Relaxed structures from a DFT study of these cases:
- triangular 6-atom Ru islands on the (0001) surface of Ru (P63/mmc); unreconstructed, one layer high on the crystal's own sites, 6×6 cell, one bounded by A steps (square microfacets) and one by B steps (triangular microfacets)
- a triangular 6-atom Ru island on the (0001) surface of Ru (P63/mmc); unreconstructed, one layer high on the crystal's own sites, 6×6 cell

They can include metastable forms, forms that only their symmetry keeps from distorting, and reference structures, such as a clean host or a free molecule. Many lattices were held, and may come from another functional.

A slab (4 Ru atoms), relaxed in PBEsol with the first 2 atoms held:
4
Lattice="2.6867 0 0 1.3434 2.3268 0 0 0 20.4" pbc="T T F"
Ru 2.687 1.551 5.524
Ru 1.343 0.776 7.641
Ru 2.687 1.551 9.762
Ru 1.343 0.776 11.805

A slab (150 Ru atoms), relaxed in PBEsol with the first 72 atoms held:
150
Lattice="16.1202 0 0 8.0601 13.9605 0 0 0 20.4" pbc="T T F"
Ru 2.687 1.551 5.524
Ru 5.373 1.551 5.524
Ru 8.06 1.551 5.524
Ru 10.747 1.551 5.524
Ru 13.434 1.551 5.524
Ru 16.12 1.551 5.524
Ru 4.03 3.878 5.524
Ru 6.717 3.878 5.524
Ru 9.403 3.878 5.524
Ru 12.09 3.878 5.524
Ru 14.777 3.878 5.524
Ru 17.464 3.878 5.524
Ru 5.373 6.205 5.524
Ru 8.06 6.205 5.524
Ru 10.747 6.205 5.524
Ru 13.433 6.205 5.524
Ru 16.12 6.205 5.524
Ru 18.807 6.205 5.524
Ru 6.717 8.531 5.524
Ru 9.403 8.531 5.524
Ru 12.09 8.531 5.524
Ru 14.777 8.531 5.524
Ru 17.464 8.531 5.524
Ru 20.15 8.531 5.524
Ru 8.06 10.858 5.524
Ru 10.747 10.858 5.524
Ru 13.433 10.858 5.524
Ru 16.12 10.858 5.524
Ru 18.807 10.858 5.524
Ru 21.494 10.858 5.524
Ru 9.403 13.185 5.524
Ru 12.09 13.185 5.524
Ru 14.777 13.185 5.524
Ru 17.464 13.185 5.524
Ru 20.15 13.185 5.524
Ru 22.837 13.185 5.524
Ru 1.343 0.776 7.641
Ru 4.03 0.776 7.641
Ru 6.717 0.776 7.641
Ru 9.403 0.776 7.641
Ru 12.09 0.776 7.641
Ru 14.777 0.776 7.641
Ru 2.687 3.102 7.641
Ru 5.373 3.102 7.641
Ru 8.06 3.102 7.641
Ru 10.747 3.102 7.641
Ru 13.434 3.102 7.641
Ru 16.12 3.102 7.641
Ru 4.03 5.429 7.641
Ru 6.717 5.429 7.641
Ru 9.403 5.429 7.641
Ru 12.09 5.429 7.641
Ru 14.777 5.429 7.641
Ru 17.464 5.429 7.641
Ru 5.373 7.756 7.641
Ru 8.06 7.756 7.641
Ru 10.747 7.756 7.641
Ru 13.433 7.756 7.641
Ru 16.12 7.756 7.641
Ru 18.807 7.756 7.641
Ru 6.717 10.083 7.641
Ru 9.403 10.083 7.641
Ru 12.09 10.083 7.641
Ru 14.777 10.083 7.641
Ru 17.464 10.083 7.641
Ru 20.15 10.083 7.641
Ru 8.06 12.409 7.641
Ru 10.747 12.409 7.641
Ru 13.433 12.409 7.641
Ru 16.12 12.409 7.641
Ru 18.807 12.409 7.641
Ru 21.494 12.409 7.641
Ru 2.702 1.56 9.749
Ru 13.418 1.56 9.749
Ru 16.12 1.583 9.712
Ru 14.769 3.882 9.749
Ru 17.472 3.882 9.749
Ru 8.06 10.84 9.749
Ru 10.747 10.849 9.749
Ru 21.494 10.849 9.749
Ru 9.431 13.169 9.712
Ru 12.098 13.19 9.749
Ru 20.142 13.19 9.749
Ru 22.81 13.169 9.712
Ru 5.369 1.554 9.762
Ru 8.06 1.551 9.757
Ru 10.751 1.554 9.762
Ru 4.03 3.872 9.762
Ru 6.721 3.88 9.763
Ru 9.4 3.88 9.763
Ru 12.09 3.872 9.762
Ru 5.373 6.205 9.757
Ru 8.06 6.2 9.763
Ru 10.747 6.205 9.757
Ru 13.436 6.205 9.755
Ru 16.12 6.21 9.751
Ru 18.804 6.205 9.755
Ru 6.722 8.534 9.762
Ru 9.399 8.534 9.762
Ru 12.091 8.534 9.755
Ru 14.779 8.533 9.758
Ru 17.461 8.533 9.758
Ru 20.149 8.534 9.755
Ru 13.438 10.856 9.751
Ru 16.12 10.856 9.758
Ru 18.803 10.856 9.751
Ru 14.776 13.183 9.755
Ru 17.465 13.183 9.755
Ru 1.32 0.762 11.769
Ru 6.709 0.768 11.805
Ru 9.411 0.768 11.805
Ru 14.8 0.762 11.769
Ru 5.384 3.108 11.821
Ru 8.06 3.099 11.803
Ru 10.736 3.108 11.821
Ru 4.02 5.426 11.805
Ru 6.714 5.431 11.803
Ru 9.406 5.431 11.803
Ru 12.1 5.426 11.805
Ru 14.776 5.422 11.8
Ru 17.465 5.422 11.8
Ru 8.06 7.744 11.821
Ru 5.371 7.766 11.805
Ru 10.75 7.766 11.805
Ru 13.434 7.756 11.795
Ru 16.12 7.774 11.802
Ru 18.807 7.756 11.795
Ru 12.084 10.085 11.8
Ru 14.792 10.074 11.802
Ru 17.448 10.074 11.802
Ru 20.157 10.085 11.8
Ru 8.06 12.436 11.769
Ru 13.428 12.414 11.8
Ru 16.12 12.409 11.795
Ru 18.812 12.414 11.8
Ru 4.105 0.726 11.898
Ru 12.016 0.726 11.898
Ru 16.12 3.128 11.853
Ru 2.681 3.191 11.898
Ru 13.439 3.191 11.898
Ru 6.637 10.043 11.898
Ru 9.483 10.043 11.898
Ru 10.769 12.397 11.853
Ru 21.472 12.397 11.853
Ru 2.649 1.529 13.693
Ru 13.471 1.529 13.693
Ru 8.06 10.902 13.693
Ru 16.12 1.47 13.783
Ru 9.333 13.225 13.783
Ru 22.907 13.225 13.783

A slab (150 Ru atoms), relaxed in PBEsol with the first 72 atoms held:
150
Lattice="16.1202 0 0 8.0601 13.9605 0 0 0 20.4" pbc="T T F"
Ru 2.687 1.551 5.524
Ru 5.373 1.551 5.524
Ru 8.06 1.551 5.524
Ru 10.747 1.551 5.524
Ru 13.434 1.551 5.524
Ru 16.12 1.551 5.524
Ru 4.03 3.878 5.524
Ru 6.717 3.878 5.524
Ru 9.403 3.878 5.524
Ru 12.09 3.878 5.524
Ru 14.777 3.878 5.524
Ru 17.464 3.878 5.524
Ru 5.373 6.205 5.524
Ru 8.06 6.205 5.524
Ru 10.747 6.205 5.524
Ru 13.433 6.205 5.524
Ru 16.12 6.205 5.524
Ru 18.807 6.205 5.524
Ru 6.717 8.531 5.524
Ru 9.403 8.531 5.524
Ru 12.09 8.531 5.524
Ru 14.777 8.531 5.524
Ru 17.464 8.531 5.524
Ru 20.15 8.531 5.524
Ru 8.06 10.858 5.524
Ru 10.747 10.858 5.524
Ru 13.433 10.858 5.524
Ru 16.12 10.858 5.524
Ru 18.807 10.858 5.524
Ru 21.494 10.858 5.524
Ru 9.403 13.185 5.524
Ru 12.09 13.185 5.524
Ru 14.777 13.185 5.524
Ru 17.464 13.185 5.524
Ru 20.15 13.185 5.524
Ru 22.837 13.185 5.524
Ru 1.343 0.776 7.641
Ru 4.03 0.776 7.641
Ru 6.717 0.776 7.641
Ru 9.403 0.776 7.641
Ru 12.09 0.776 7.641
Ru 14.777 0.776 7.641
Ru 2.687 3.102 7.641
Ru 5.373 3.102 7.641
Ru 8.06 3.102 7.641
Ru 10.747 3.102 7.641
Ru 13.434 3.102 7.641
Ru 16.12 3.102 7.641
Ru 4.03 5.429 7.641
Ru 6.717 5.429 7.641
Ru 9.403 5.429 7.641
Ru 12.09 5.429 7.641
Ru 14.777 5.429 7.641
Ru 17.464 5.429 7.641
Ru 5.373 7.756 7.641
Ru 8.06 7.756 7.641
Ru 10.747 7.756 7.641
Ru 13.433 7.756 7.641
Ru 16.12 7.756 7.641
Ru 18.807 7.756 7.641
Ru 6.717 10.083 7.641
Ru 9.403 10.083 7.641
Ru 12.09 10.083 7.641
Ru 14.777 10.083 7.641
Ru 17.464 10.083 7.641
Ru 20.15 10.083 7.641
Ru 8.06 12.409 7.641
Ru 10.747 12.409 7.641
Ru 13.433 12.409 7.641
Ru 16.12 12.409 7.641
Ru 18.807 12.409 7.641
Ru 21.494 12.409 7.641
Ru 2.681 1.548 9.743
Ru 5.373 1.529 9.729
Ru 8.065 1.548 9.743
Ru 4.011 3.889 9.729
Ru 6.736 3.889 9.729
Ru 9.412 3.881 9.743
Ru 17.455 3.881 9.743
Ru 5.373 6.211 9.743
Ru 8.067 6.211 9.743
Ru 18.8 6.211 9.743
Ru 12.089 13.176 9.743
Ru 14.778 13.176 9.743
Ru 10.744 1.552 9.752
Ru 13.434 1.55 9.755
Ru 16.123 1.552 9.752
Ru 12.098 3.877 9.762
Ru 14.769 3.877 9.762
Ru 10.75 6.207 9.756
Ru 13.433 6.201 9.757
Ru 16.117 6.207 9.756
Ru 6.716 8.528 9.752
Ru 9.407 8.539 9.762
Ru 12.087 8.533 9.757
Ru 14.78 8.533 9.757
Ru 17.46 8.539 9.762
Ru 20.151 8.528 9.752
Ru 8.059 10.859 9.755
Ru 10.742 10.852 9.762
Ru 13.433 10.854 9.756
Ru 16.125 10.852 9.762
Ru 18.808 10.859 9.755
Ru 21.494 10.859 9.752
Ru 9.406 13.187 9.752
Ru 17.461 13.187 9.752
Ru 20.151 13.184 9.752
Ru 22.836 13.184 9.752
Ru 12.078 0.771 11.8
Ru 14.789 0.771 11.8
Ru 5.373 3.102 11.816
Ru 10.764 3.099 11.808
Ru 13.433 3.093 11.805
Ru 16.103 3.099 11.808
Ru 9.407 5.431 11.802
Ru 12.101 5.425 11.801
Ru 14.766 5.425 11.801
Ru 17.46 5.431 11.802
Ru 8.066 7.772 11.808
Ru 10.748 7.767 11.801
Ru 13.433 7.756 11.795
Ru 16.119 7.767 11.801
Ru 18.801 7.772 11.808
Ru 6.707 10.074 11.8
Ru 9.395 10.087 11.805
Ru 12.081 10.075 11.801
Ru 14.786 10.075 11.801
Ru 17.472 10.087 11.805
Ru 20.16 10.074 11.8
Ru 8.062 12.422 11.8
Ru 10.736 12.396 11.808
Ru 13.434 12.405 11.802
Ru 16.131 12.396 11.808
Ru 18.805 12.422 11.8
Ru 21.494 12.409 11.797
Ru 1.296 0.748 11.859
Ru 4.055 0.696 11.877
Ru 6.691 0.696 11.877
Ru 9.45 0.748 11.859
Ru 2.631 3.164 11.877
Ru 8.116 3.164 11.877
Ru 3.949 5.447 11.877
Ru 6.798 5.447 11.877
Ru 5.373 7.81 11.859
Ru 2.8 1.617 13.751
Ru 5.373 1.641 13.814
Ru 7.947 1.617 13.751
Ru 4.108 3.833 13.814
Ru 6.639 3.833 13.814
Ru 5.373 6.074 13.751
